Relaxed structures: Imma MgB7(010) on I-42d CuGaSe2(101)

2 cells of MgB7(010) on 3 of CuGaSe2(101), with [101] along [1-3-1]; the film is strained by +3.9% and +3.7% in the plane and −1.1% along its normal. The learned potential PET-MAD placed the film on the substrate, for up to three pairs of terminations. DFT then relaxed up to 6 Å on each side of the interface, with the rest of the substrate held and the rest of the film rigid, and the same atoms of each slab alone.

The interface (224 B, 30 Cu, 30 Ga, 32 Mg and 60 Se atoms), relaxed in r2SCAN+rVV10:
376
Lattice="8.3915 6.1885 0 -8.3915 6.1885 0 0 0 60.48" pbc="T T F"
Se -1.78 1.667 7.569
Se -4.577 7.855 7.569
Se 1.018 7.855 7.569
Cu -0.081 0.382 8.259
Cu -2.878 6.571 8.259
Cu 2.717 6.571 8.259
Cu -0.322 2.949 8.854
Cu -3.119 9.137 8.854
Cu 2.475 9.137 8.854
Se -6.889 5.226 9.152
Se -1.294 5.226 9.152
Se 4.3 5.226 9.152
Ga -5.51 7.199 9.66
Ga 0.085 7.199 9.66
Ga 5.679 7.199 9.66
Se 1.42 2.841 10.405
Se -1.377 9.029 10.405
Se 4.217 9.029 10.405
Ga -2.793 4.752 11.002
Ga 2.802 4.752 11.002
Ga 0.004 10.941 11.002
Se -4.199 6.607 11.64
Se 1.395 6.607 11.64
Se 6.989 6.607 11.64
Cu -0.005 2.265 12.244
Cu -2.803 8.454 12.244
Cu 2.792 8.454 12.244
Se -1.377 4.126 12.867
Se 4.217 4.126 12.867
Se 1.42 10.314 12.867
Cu -5.594 5.989 13.491
Cu 0 5.989 13.491
Cu 5.594 5.989 13.491
Se 1.399 1.654 14.095
Se -1.399 7.842 14.095
Se 4.196 7.842 14.095
Ga -2.797 3.527 14.738
Ga 2.797 3.527 14.738
Ga 0 9.715 14.738
Se -4.217 5.39 15.362
Se 1.377 5.39 15.362
Se 6.971 5.39 15.362
Ga 0 1.065 15.986
Ga -2.797 7.253 15.986
Ga 2.797 7.253 15.986
Se -1.399 2.938 16.629
Se -4.196 9.126 16.629
Se 1.399 9.126 16.629
Cu -5.594 4.791 17.233
Cu 0 4.791 17.233
Cu 5.594 4.791 17.233
Se -6.971 6.654 17.857
Se -1.377 6.654 17.857
Se 4.217 6.654 17.857
Cu -2.797 2.329 18.481
Cu 2.797 2.329 18.481
Cu 0 8.518 18.481
Se -4.196 4.183 19.086
Se 1.399 4.183 19.086
Se -1.399 10.371 19.086
Ga -2.797 6.055 19.729
Ga 2.797 6.055 19.729
Ga 0 12.244 19.729
Se -1.42 1.73 20.352
Se -4.217 7.919 20.352
Se 1.377 7.919 20.352
Ga 0 3.593 20.976
Ga -2.797 9.782 20.976
Ga 2.797 9.782 20.976
Se -6.993 5.466 21.619
Se -1.399 5.466 21.619
Se 4.196 5.466 21.619
Cu -5.594 7.32 22.224
Cu 0 7.32 22.224
Cu 5.594 7.32 22.224
Se 1.42 2.994 22.848
Se -1.377 9.183 22.848
Se 4.217 9.183 22.848
Cu -2.797 4.858 23.471
Cu 2.797 4.858 23.471
Cu 0 11.046 23.471
Se -4.196 6.711 24.076
Se 1.399 6.711 24.076
Se 6.993 6.711 24.076
Ga 0 2.396 24.719
Ga -2.797 8.584 24.719
Ga 2.797 8.584 24.719
Se -1.42 4.259 25.343
Se 4.174 4.259 25.343
Se 1.377 10.447 25.343
Ga -5.594 6.122 25.966
Ga 0 6.122 25.966
Ga 5.594 6.122 25.966
Se 1.416 1.835 26.602
Se -1.398 7.968 26.568
Se 4.203 8.016 26.621
Cu 2.798 3.694 27.23
Cu 0.03 9.77 27.183
Cu -2.764 3.661 27.256
Se 7.182 5.55 27.695
Se 1.529 5.619 27.843
Se -4.355 5.401 27.88
Cu -2.885 7.219 28.242
Cu -0.036 1.322 28.467
Cu 2.723 7.619 28.512
Se -4.035 9.183 28.917
Se -1.276 3.222 29.2
Se 1.084 9.188 29.23
Ga 5.679 4.936 29.458
Ga -6.04 5.002 29.663
Ga 0.243 4.993 29.797
Se 4.741 7.091 29.972
Se -1.554 6.601 30.126
Se -6.928 7.144 30.371
Ga -1.427 1.717 31.101
Ga -4.8 8.52 31.151
Se 2.36 4.598 31.295
Ga -0.476 8.44 31.295
Se -4.677 4.293 31.428
Se -1.417 10.768 31.458
Mg -3.172 6.244 32.193
Mg 4.715 6.204 32.3
Mg 1.841 7.835 32.828
Mg 1.702 1.487 32.971
B -1.142 1.634 33.258
B -5.553 4.631 33.298
B 2.621 4.691 33.341
B -0.981 7.882 33.306
B -4.398 7.854 33.426
B 6.106 4.695 33.531
B 3.924 7.793 33.689
B -2.298 4.694 33.815
B 4.342 4.665 34.022
B -2.695 7.858 34.02
B -1.68 3.12 34.146
B 3.295 3.19 34.13
B -3.994 4.684 34.136
B -5.057 6.187 34.11
B -1.606 6.336 34.089
B 6.7 6.283 34.115
B 5.621 7.803 34.062
B 3.277 6.2 34.201
B -1.644 9.347 34.158
B 3.337 9.342 34.225
B 0.032 0.61 34.301
B 0.05 2.581 34.312
B 1.532 3.714 34.344
B -6.811 5.627 34.267
B 0.106 6.851 34.344
B 1.595 9.913 34.312
B 1.541 5.676 34.353
B 0.108 8.795 34.379
B -2.627 2.554 35.633
B 4.277 3.731 35.597
B 4.273 5.621 35.618
B -4.102 5.691 35.631
B 5.76 6.815 35.61
B -2.616 6.865 35.573
B -2.618 8.768 35.599
B -4.101 3.753 35.679
B 0.179 1.59 35.81
B -0.902 3.111 35.778
B 2.542 3.171 35.775
B 1.449 4.689 35.843
B -5.838 6.23 35.753
B 2.54 6.195 35.812
B -0.888 6.282 35.764
B 7.487 6.267 35.766
B -0.889 9.323 35.795
B 2.553 9.385 35.81
B 1.47 10.896 35.809
B 0.195 7.806 35.856
B 1.932 1.6 36.418
B -0.301 4.692 36.443
B -0.287 10.892 36.437
B 1.946 7.793 36.481
B -1.468 1.597 36.679
B -5.27 4.721 36.694
B 3.114 4.675 36.689
B -1.471 7.801 36.68
Mg 0.821 3.15 37.561
Mg -2.387 4.721 37.556
Mg 6.004 4.721 37.556
Mg -7.571 6.242 37.56
Mg 0.821 6.242 37.56
Mg -4.368 7.794 37.551
Mg 4.023 7.794 37.551
Mg 0.821 9.339 37.561
B -1.458 1.618 38.416
B -5.3 4.684 38.416
B 3.091 4.684 38.416
B -1.458 7.807 38.416
B 1.943 1.61 38.665
B -0.305 4.689 38.661
B 1.943 7.798 38.665
B -0.305 10.878 38.661
B 0.185 1.601 39.288
B -0.894 3.118 39.334
B 2.533 3.183 39.332
B 1.449 4.699 39.29
B -5.849 6.211 39.327
B 2.543 6.211 39.327
B -0.91 6.28 39.322
B 7.481 6.28 39.322
B 0.185 7.789 39.288
B -0.894 9.306 39.334
B 2.533 9.372 39.332
B 1.449 10.887 39.29
B -2.635 2.569 39.468
B -4.12 3.735 39.465
B 4.271 3.735 39.465
B -4.124 5.652 39.458
B 4.267 5.652 39.458
B -2.634 6.838 39.459
B 5.758 6.838 39.459
B -2.635 8.757 39.468
B 0.072 0.639 40.805
B 0.071 2.556 40.816
B 1.565 3.744 40.814
B -6.829 5.662 40.807
B 1.562 5.662 40.807
B 0.072 6.828 40.805
B 0.071 8.744 40.816
B 1.565 9.932 40.814
B -1.652 3.117 40.947
B 3.289 3.187 40.947
B -5.088 6.211 40.94
B 3.304 6.211 40.94
B -1.665 6.278 40.939
B 6.726 6.278 40.939
B -1.652 9.305 40.947
B 3.289 9.376 40.947
B -4.01 4.695 40.983
B 4.381 4.695 40.983
B -2.748 7.793 40.984
B 5.644 7.793 40.984
B -2.254 4.705 41.608
B 6.138 4.705 41.608
B -4.501 7.783 41.613
B 3.89 7.783 41.613
B -1.105 1.59 41.857
B -5.653 4.713 41.857
B 2.739 4.713 41.857
B -1.105 7.778 41.857
Mg 1.808 1.627 42.709
Mg -3.375 3.148 42.713
Mg -0.172 4.7 42.704
Mg -3.375 6.245 42.714
Mg 5.016 6.245 42.714
Mg 1.808 7.816 42.709
Mg -3.375 9.337 42.713
Mg -0.172 10.889 42.704
B -1.105 1.59 43.569
B -5.654 4.713 43.569
B 2.738 4.713 43.569
B -1.105 7.779 43.569
B -2.253 4.704 43.818
B 6.138 4.704 43.818
B -4.5 7.784 43.814
B 3.891 7.784 43.814
B -4.01 4.695 44.441
B 4.381 4.695 44.441
B -2.747 7.793 44.442
B 5.645 7.793 44.442
B -1.653 3.117 44.48
B 3.286 3.186 44.475
B -5.089 6.212 44.486
B 3.302 6.212 44.486
B -1.663 6.277 44.484
B 6.728 6.277 44.484
B -1.653 9.305 44.48
B 3.286 9.374 44.475
B 0.075 0.64 44.617
B 0.072 2.558 44.61
B 1.562 3.743 44.612
B -6.831 5.663 44.621
B 1.561 5.663 44.621
B 0.075 6.829 44.617
B 0.072 8.747 44.61
B 1.562 9.932 44.612
B -2.634 2.568 45.959
B -4.124 3.734 45.958
B 4.268 3.734 45.958
B -4.125 5.65 45.969
B 4.267 5.65 45.969
B -2.631 6.838 45.966
B 5.761 6.838 45.966
B -2.634 8.756 45.959
B 0.186 1.6 46.135
B -0.892 3.117 46.093
B 2.531 3.184 46.092
B 1.448 4.699 46.136
B -5.848 6.211 46.1
B 2.543 6.211 46.1
B -0.907 6.281 46.1
B 7.484 6.281 46.1
B 0.186 7.789 46.135
B -0.892 9.305 46.093
B 2.531 9.372 46.092
B 1.448 10.887 46.136
B 1.942 1.611 46.76
B -0.306 4.689 46.765
B 1.942 7.799 46.76
B -0.305 10.877 46.765
B -1.457 1.618 47.01
B -5.301 4.684 47.01
B 3.091 4.684 47.01
B -1.457 7.807 47.01
Mg 0.821 3.15 47.866
Mg -2.387 4.721 47.861
Mg 6.004 4.721 47.861
Mg -7.571 6.242 47.865
Mg 0.821 6.242 47.865
Mg -4.368 7.794 47.857
Mg 4.023 7.794 47.857
Mg 0.821 9.339 47.866
B -1.459 1.607 48.721
B -5.298 4.691 48.725
B 3.094 4.691 48.725
B -1.459 7.795 48.721
B 1.942 1.604 48.928
B -0.303 4.697 48.928
B 1.943 7.792 48.928
B -0.303 10.885 48.928
B 0.187 1.605 49.575
B -0.902 3.119 49.6
B 2.543 3.17 49.611
B 1.464 4.697 49.566
B -5.852 6.218 49.616
B 2.539 6.218 49.616
B -0.905 6.283 49.613
B 7.487 6.283 49.613
B 0.187 7.793 49.575
B -0.902 9.307 49.6
B 2.543 9.359 49.611
B 1.464 10.886 49.566
B -2.642 2.569 49.733
B -4.115 3.733 49.747
B 4.277 3.733 49.747
B -2.643 6.831 49.746
B 5.748 6.831 49.746
B -2.642 8.758 49.733
B -4.119 5.661 49.754
B 4.273 5.661 49.754
B 0.085 0.648 51.091
B 0.083 2.564 51.087
B 1.58 3.714 51.073
B -6.811 5.691 51.076
B 1.581 5.691 51.076
B 0.085 6.837 51.091
B 0.083 8.753 51.087
B 1.58 9.903 51.073
B -1.668 3.113 51.223
B -1.668 9.301 51.223
B 3.294 3.189 51.264
B -4.025 4.72 51.326
B 4.367 4.72 51.326
B -5.086 6.206 51.269
B 3.305 6.206 51.269
B -1.672 6.296 51.257
B 6.72 6.296 51.257
B -2.711 7.781 51.341
B 5.681 7.781 51.341
B 3.294 9.378 51.264
B -4.437 7.764 51.658
B 3.954 7.764 51.658
B -2.341 4.736 51.807
B 6.051 4.736 51.807
B -1.101 1.622 52.005
B -5.657 4.69 52.043
B 2.734 4.69 52.043
B -1.101 7.811 52.005
Mg -0.189 4.687 52.271
Mg -0.189 10.875 52.271
Mg -3.38 3.182 52.974
Mg -3.38 9.37 52.974

The strained slab of Imma MgB7(010) alone (224 B and 32 Mg atoms), relaxed in r2SCAN+rVV10:
256
Lattice="8.3915 6.1885 0 -8.3915 6.1885 0 0 0 33.6" pbc="T T F"
Mg -4.487 6.084 5.957
Mg 3.905 6.084 5.957
Mg 1.897 1.724 6.994
Mg 1.897 7.911 6.996
B -5.63 4.703 7.364
B 2.761 4.703 7.363
B -1.074 1.612 7.639
B -1.074 7.801 7.639
B -4.399 7.774 7.66
B 3.993 7.774 7.66
B -2.324 4.708 7.86
B 6.068 4.708 7.86
B -4.022 4.688 8.125
B 4.37 4.688 8.125
B -2.734 7.791 8.121
B 5.657 7.791 8.121
B -1.654 3.137 8.216
B 3.353 3.181 8.233
B -1.634 6.271 8.209
B 6.758 6.271 8.209
B -1.654 9.326 8.216
B 3.353 9.37 8.233
B -5.055 6.2 8.298
B 3.336 6.2 8.298
B 0.14 0.613 8.41
B 0.125 2.611 8.417
B 1.618 3.754 8.401
B -6.771 5.653 8.405
B 1.621 5.653 8.405
B 0.14 6.801 8.41
B 0.125 8.799 8.417
B 1.618 9.943 8.401
B -2.6 2.564 9.701
B -4.083 3.729 9.709
B 4.308 3.729 9.709
B -4.08 5.645 9.725
B 4.311 5.645 9.725
B -2.597 6.827 9.698
B 5.794 6.827 9.698
B -2.6 8.753 9.701
B 0.232 1.608 9.922
B -0.866 3.135 9.874
B 2.58 3.181 9.873
B 1.49 4.695 9.92
B -5.812 6.207 9.898
B 2.579 6.207 9.898
B -0.862 6.267 9.872
B 7.53 6.267 9.872
B 0.232 7.796 9.922
B -0.866 9.323 9.874
B 2.58 9.37 9.873
B 1.49 10.884 9.92
B 1.973 1.605 10.54
B -0.263 4.697 10.531
B 1.973 7.793 10.54
B -0.263 10.885 10.531
B -1.43 1.607 10.746
B -1.43 7.795 10.746
B -5.239 4.688 10.782
B 3.153 4.688 10.782
Mg 0.856 3.149 11.649
Mg -2.352 4.72 11.643
Mg 6.039 4.72 11.643
Mg -7.536 6.241 11.647
Mg 0.856 6.241 11.647
Mg -4.333 7.793 11.639
Mg 4.058 7.793 11.639
Mg 0.856 9.338 11.649
B -1.423 1.617 12.503
B -5.265 4.683 12.504
B 3.126 4.683 12.504
B -1.423 7.806 12.503
B -0.27 4.688 12.748
B -0.27 10.877 12.748
B 1.978 1.609 12.752
B 1.978 7.797 12.752
B 0.22 1.6 13.376
B -0.859 3.116 13.421
B 2.568 3.182 13.419
B 1.484 4.697 13.377
B -5.814 6.21 13.414
B 2.578 6.21 13.414
B -0.875 6.279 13.409
B 7.516 6.279 13.409
B 0.221 7.788 13.376
B -0.859 9.305 13.421
B 2.568 9.37 13.419
B 1.484 10.886 13.377
B -4.089 5.651 13.545
B 4.302 5.651 13.545
B -2.599 6.836 13.546
B 5.793 6.837 13.546
B -2.6 2.567 13.556
B -4.085 3.733 13.552
B 4.306 3.733 13.552
B -2.6 8.756 13.556
B 0.107 0.638 14.893
B 0.106 2.555 14.903
B 1.6 3.742 14.901
B -6.794 5.661 14.894
B 1.597 5.661 14.894
B 0.107 6.827 14.893
B 0.106 8.743 14.903
B 1.6 9.931 14.901
B -1.617 3.116 15.034
B 3.324 3.186 15.035
B -5.053 6.21 15.027
B 3.339 6.21 15.027
B -1.63 6.277 15.027
B 6.761 6.277 15.027
B -1.617 9.304 15.034
B 3.324 9.374 15.035
B -3.975 4.693 15.07
B 4.417 4.693 15.07
B -2.713 7.792 15.071
B 5.679 7.792 15.071
B -2.219 4.704 15.695
B 6.173 4.704 15.695
B -4.466 7.782 15.7
B 3.925 7.782 15.7
B -1.07 1.589 15.945
B -5.618 4.711 15.945
B 2.774 4.711 15.945
B -1.07 7.777 15.945
Mg 1.843 1.626 16.796
Mg -3.34 3.147 16.8
Mg -0.137 4.699 16.791
Mg -3.34 6.243 16.801
Mg 5.051 6.243 16.801
Mg 1.843 7.814 16.796
Mg -3.34 9.335 16.8
Mg -0.137 10.887 16.791
B -1.069 1.589 17.656
B -5.619 4.711 17.656
B 2.773 4.711 17.656
B -1.069 7.777 17.656
B -2.218 4.703 17.905
B 6.173 4.703 17.905
B -4.465 7.782 17.901
B 3.926 7.782 17.901
B -3.975 4.694 18.528
B 4.416 4.694 18.528
B -2.712 7.792 18.529
B 5.68 7.792 18.529
B -1.618 3.115 18.567
B 3.321 3.185 18.562
B -5.054 6.21 18.573
B 3.337 6.21 18.573
B -1.628 6.276 18.572
B 6.763 6.276 18.572
B -1.618 9.304 18.567
B 3.321 9.373 18.562
B 0.11 0.639 18.704
B 0.107 2.557 18.697
B 1.597 3.742 18.699
B -6.796 5.662 18.708
B 1.596 5.662 18.708
B 0.11 6.828 18.704
B 0.107 8.745 18.697
B 1.597 9.931 18.699
B -2.599 2.567 20.046
B -4.089 3.733 20.045
B 4.303 3.733 20.045
B -2.599 8.755 20.046
B -4.09 5.649 20.056
B 4.302 5.649 20.056
B -2.596 6.837 20.053
B 5.795 6.837 20.053
B 0.221 1.599 20.223
B -0.857 3.116 20.18
B 2.566 3.183 20.179
B 1.483 4.697 20.224
B -5.813 6.21 20.187
B 2.578 6.21 20.187
B -0.872 6.28 20.187
B 7.519 6.28 20.187
B 0.221 7.788 20.223
B -0.857 9.304 20.18
B 2.566 9.371 20.179
B 1.483 10.886 20.224
B 1.977 1.61 20.848
B 1.977 7.798 20.848
B -0.27 4.687 20.853
B -0.27 10.876 20.853
B -1.422 1.617 21.097
B -5.266 4.683 21.097
B 3.126 4.683 21.097
B -1.422 7.806 21.097
Mg -2.352 4.72 21.949
Mg 6.039 4.72 21.949
Mg -4.333 7.793 21.944
Mg 4.058 7.793 21.944
Mg 0.856 3.149 21.954
Mg -7.536 6.241 21.952
Mg 0.856 6.241 21.952
Mg 0.856 9.338 21.954
B -1.424 1.606 22.809
B -5.263 4.69 22.812
B 3.129 4.69 22.812
B -1.424 7.794 22.809
B 1.978 1.602 23.015
B -0.268 4.695 23.016
B 1.978 7.791 23.015
B -0.268 10.884 23.016
B 0.222 1.604 23.662
B -0.867 3.118 23.687
B 2.577 3.169 23.699
B 1.499 4.696 23.653
B -5.817 6.216 23.703
B 2.574 6.216 23.703
B -0.87 6.282 23.701
B 7.522 6.282 23.701
B 0.222 7.792 23.662
B -0.867 9.306 23.687
B 2.578 9.357 23.699
B 1.499 10.885 23.653
B -2.607 2.568 23.82
B -4.08 3.732 23.835
B 4.311 3.732 23.835
B -4.083 5.66 23.841
B 4.308 5.66 23.841
B -2.608 6.83 23.834
B 5.784 6.83 23.834
B -2.607 8.757 23.82
B 0.12 0.647 25.178
B 0.118 2.563 25.174
B 1.615 3.713 25.161
B -6.776 5.69 25.163
B 1.616 5.69 25.163
B 0.12 6.836 25.178
B 0.118 8.751 25.174
B 1.615 9.901 25.161
B -1.633 3.111 25.31
B -1.637 6.295 25.345
B 6.755 6.295 25.345
B -1.633 9.3 25.31
B 3.329 3.188 25.351
B -3.99 4.719 25.414
B 4.402 4.719 25.414
B -5.051 6.205 25.356
B 3.341 6.205 25.356
B -2.675 7.78 25.429
B 5.716 7.78 25.429
B 3.329 9.376 25.351
B -4.402 7.763 25.745
B 3.989 7.763 25.745
B -2.306 4.735 25.894
B 6.086 4.735 25.894
B -1.065 1.621 26.093
B -5.622 4.689 26.13
B 2.769 4.689 26.13
B -1.065 7.809 26.093
Mg -0.154 4.686 26.358
Mg -0.155 10.874 26.358
Mg -3.345 3.181 27.062
Mg -3.345 9.369 27.062
